Relaxed structures from a DFT study of the aqueous equilibrium HP2O7³⁻ ⇌ P2O7⁴⁻ + H⁺; ligand, in any protonation state: pyrophosphate

They can include metastable forms and fragments. Learned potentials proposed many of the starting structures.

A dissolved species (7 O and 2 P atoms, charge -4, singlet), relaxed in B3LYP-D4 in a continuum of water:
9
pbc="F F F"
O -2.101 0.584 -0.81
P -1.078 -0.546 -0.9
O -0.098 -0.384 -2.058
O -1.71 -1.934 -0.826
O -0.192 -0.472 0.497
P 1.064 0.514 0.933
O 2.317 -0.099 0.309
O 0.747 1.908 0.399
O 1.051 0.429 2.457

A dissolved species with 12 outer waters (24 H, 19 O and 2 P atoms, charge -4, singlet), relaxed in B3LYP-D4 in a continuum of water:
45
pbc="F F F"
O -1.771 0.713 -1.308
P -0.767 -0.389 -1.627
O 0.14 -0.034 -2.807
O -1.4 -1.77 -1.749
O 0.191 -0.561 -0.322
P 1.222 0.3 0.591
O 2.615 -0.179 0.208
O 1.002 1.779 0.299
O 0.828 -0.093 2.019
O -1.377 1.171 2.959
H -0.576 0.668 2.658
H -1.226 2.064 2.576
O 2.361 -1.301 3.856
H 1.794 -0.828 3.187
H 1.759 -1.926 4.288
O -2.771 -2.25 0.605
H -3.026 -1.322 0.826
H -2.321 -2.148 -0.27
O 0.175 -3.732 -0.541
H -0.349 -3.059 -1.037
H 0.109 -3.421 0.385
O -0.424 -2.598 2.075
H 0.015 -1.717 2.048
H -1.292 -2.458 1.627
O -1.127 1.462 -4.733
H -0.664 0.841 -4.119
H -1.358 2.196 -4.13
O -1.394 3.167 -2.385
H -0.414 3.164 -2.389
H -1.594 2.292 -1.959
O -3.2 0.462 0.975
H -2.675 0.602 0.143
H -2.58 0.697 1.705
O 2.705 -0.985 -2.425
H 2.761 -0.723 -1.475
H 1.794 -0.696 -2.663
O 1.36 2.432 -2.31
H 0.996 1.575 -2.631
H 1.325 2.295 -1.33
O 3.643 -2.33 1.52
H 3.274 -1.579 0.989
H 3.291 -2.142 2.415
O -0.749 3.421 1.428
H -0.223 4.124 1.835
H -0.082 2.816 0.994

A dissolved species with 12 outer waters (24 H, 19 O and 2 P atoms, charge -4, singlet), relaxed in B3LYP-D4 in a continuum of water:
45
pbc="F F F"
O -2.421 0.747 -0.499
P -1.436 -0.35 -0.865
O -0.751 -0.161 -2.215
O -2.017 -1.759 -0.699
O -0.266 -0.344 0.263
P 0.901 0.59 0.89
O 2.166 -0.25 0.71
O 0.965 1.907 0.121
O 0.49 0.779 2.346
O 2.726 3.608 1.345
H 2.097 3.063 0.81
H 2.362 3.503 2.252
O 1.704 -2.872 1.481
H 1.903 -1.933 1.251
H 1.122 -3.165 0.748
O 1.786 -1.375 -1.874
H 0.945 -0.915 -2.096
H 2.027 -0.997 -0.997
O 0.883 2.007 -2.606
H 1.042 2.066 -1.634
H 0.251 1.252 -2.628
O -3.234 -3.194 -2.589
H -4.098 -2.797 -2.772
H -2.837 -2.628 -1.871
O -1.176 -2.028 -4.171
H -1.919 -2.527 -3.774
H -0.989 -1.341 -3.485
O 4.4 1.286 1.229
H 3.954 2.157 1.3
H 3.649 0.675 1.036
O -2.298 0.776 2.337
H -1.315 0.804 2.428
H -2.434 0.843 1.365
O 0.165 -3.478 -0.854
H -0.656 -2.937 -0.772
H 0.79 -2.861 -1.296
O -2.729 -2.035 1.969
H -2.492 -2.021 1.011
H -2.604 -1.099 2.235
O -1.405 3.267 -0.079
H -1.89 2.432 -0.277
H -0.493 2.916 0.05
O 1.423 2.864 3.732
H 1.047 2.09 3.225
H 0.663 3.435 3.919

A dissolved species with 12 outer waters (24 H, 19 O and 2 P atoms, charge -4, singlet), relaxed in B3LYP-D4 in a continuum of water:
45
pbc="F F F"
O -2.372 0.395 -1.552
P -1.095 -0.38 -1.253
O -0.166 -0.492 -2.454
O -1.357 -1.722 -0.563
O -0.35 0.554 -0.145
P 1.155 0.662 0.477
O 1.97 -0.532 0.028
O 1.685 1.994 -0.066
O 0.897 0.698 1.986
O -1.572 2.944 -2.24
H -1.949 2.064 -1.985
H -0.67 2.708 -2.555
O 2.617 -0.748 3.528
H 2.022 -0.156 3.002
H 2.538 -1.593 3.047
O -0.781 -1.578 2.205
H -1.044 -1.632 1.259
H -0.262 -0.743 2.25
O -0.243 3.941 0.055
H 0.502 3.289 0.017
H -0.82 3.661 -0.691
O -0.884 2.735 2.545
H -0.789 3.234 1.705
H -0.26 1.98 2.418
O -3.688 -2.612 0.427
H -3.468 -2.873 1.333
H -2.827 -2.291 0.043
O -4.428 0.139 0.208
H -4.334 -0.815 0.408
H -3.681 0.295 -0.425
O 1.334 -2.703 -2.926
H 0.811 -1.874 -2.779
H 1.07 -3.253 -2.158
O 1.033 1.953 -2.796
H 1.351 2.06 -1.87
H 0.64 1.045 -2.781
O 0.244 -3.904 -0.61
H -0.37 -3.125 -0.624
H 0.857 -3.679 0.123
O 1.727 -2.753 1.526
H 1.879 -1.954 0.95
H 0.854 -2.544 1.923
O 4.327 2.275 -0.501
H 3.355 2.171 -0.32
H 4.544 3.157 -0.167
